Relaxed surfaces of AlVTe2O8 (P21/c)

Miller indices refer to the conventional cell with roughly a = 7.9 Å, b = 4.8 Å, c = 17.7 Å, beta = 112.9°. A slab's termination, or an adsorbate's site, needn't be the most stable one. Unless it was free, the lattice is the bulk crystal's, which may come from another functional.

A (100) slab (8 Al, 64 O, 16 Te and 8 V atoms), relaxed in r2SCAN+D4:
96
Lattice="4.8057 0 0 0 17.5886 0 0 0 28.3467" pbc="T T F"
O 3.03 5.981 7.318
O 4.179 14.775 7.318
O 1.899 2.028 7.832
O 0.503 10.822 7.832
Te 1.149 3.859 8.136
O 4.327 8.341 8.085
Te 1.254 12.653 8.136
O 2.881 17.135 8.085
V 3.753 6.684 8.558
V 3.456 15.478 8.558
O 4.44 3.065 8.851
O 0.372 5.686 8.937
O 2.769 11.859 8.851
O 2.031 14.48 8.937
Te 1.619 0.599 9.051
Te 0.784 9.394 9.051
O 2.1 4.091 9.795
O 0.303 12.885 9.795
O 2.659 6.757 9.85
O 4.55 15.552 9.85
O 2.833 1.295 10.297
O 4.375 10.089 10.297
Al 3.637 3.06 10.464
Al 3.571 11.854 10.464
Al 1.233 5.76 10.61
Al 1.169 14.554 10.61
O 0.406 7.506 10.79
O 1.997 16.3 10.79
O 0.252 2.058 11.239
O 2.151 10.852 11.239
O 4.497 4.704 11.255
O 2.712 13.498 11.255
Te 3.989 8.223 12.024
Te 3.22 17.017 12.024
O 2.749 3.11 12.132
O 4.46 11.904 12.132
O 2.05 5.731 12.225
O 0.353 14.525 12.225
V 1.332 2.114 12.531
V 1.071 10.908 12.531
Te 3.561 4.909 12.942
Te 3.648 13.703 12.942
O 1.888 0.45 12.952
O 0.515 9.245 12.952
O 4.287 6.785 13.244
O 2.921 15.58 13.244
O 0.608 2.82 13.787
O 1.795 11.615 13.787
O 4.198 0.282 14.56
O 3.011 9.076 14.56
O 1.884 5.111 15.103
O 0.518 13.905 15.103
O 2.918 2.651 15.395
Te 1.158 6.987 15.405
O 4.29 11.446 15.395
Te 1.245 15.781 15.405
V 3.473 0.988 15.815
V 3.735 9.782 15.815
O 4.453 6.165 16.122
O 2.756 14.96 16.122
O 0.346 8.786 16.214
O 2.057 17.58 16.214
Te 1.586 3.674 16.322
Te 0.817 12.468 16.322
O 4.553 1.044 17.108
O 2.094 7.192 17.092
O 2.655 9.838 17.108
O 0.309 15.986 17.092
O 2.809 4.391 17.557
O 4.4 13.185 17.557
Al 3.636 6.136 17.737
Al 3.572 14.93 17.737
Al 1.168 0.042 17.882
Al 1.235 8.836 17.882
O 1.972 1.807 18.049
O 0.431 10.601 18.049
O 0.256 5.139 18.496
O 2.147 13.933 18.496
O 4.503 7.805 18.552
O 2.706 16.6 18.552
Te 3.186 2.502 19.296
Te 4.022 11.297 19.296
O 2.775 6.21 19.41
O 4.433 15.005 19.41
O 0.366 0.037 19.496
O 2.037 8.831 19.496
V 1.35 5.212 19.788
V 1.053 14.006 19.788
Te 3.552 8.037 20.211
Te 3.657 16.831 20.211
O 1.925 3.555 20.261
O 0.478 12.35 20.261
O 2.906 1.074 20.514
O 4.302 9.868 20.514
O 0.627 5.915 21.029
O 1.776 14.709 21.029
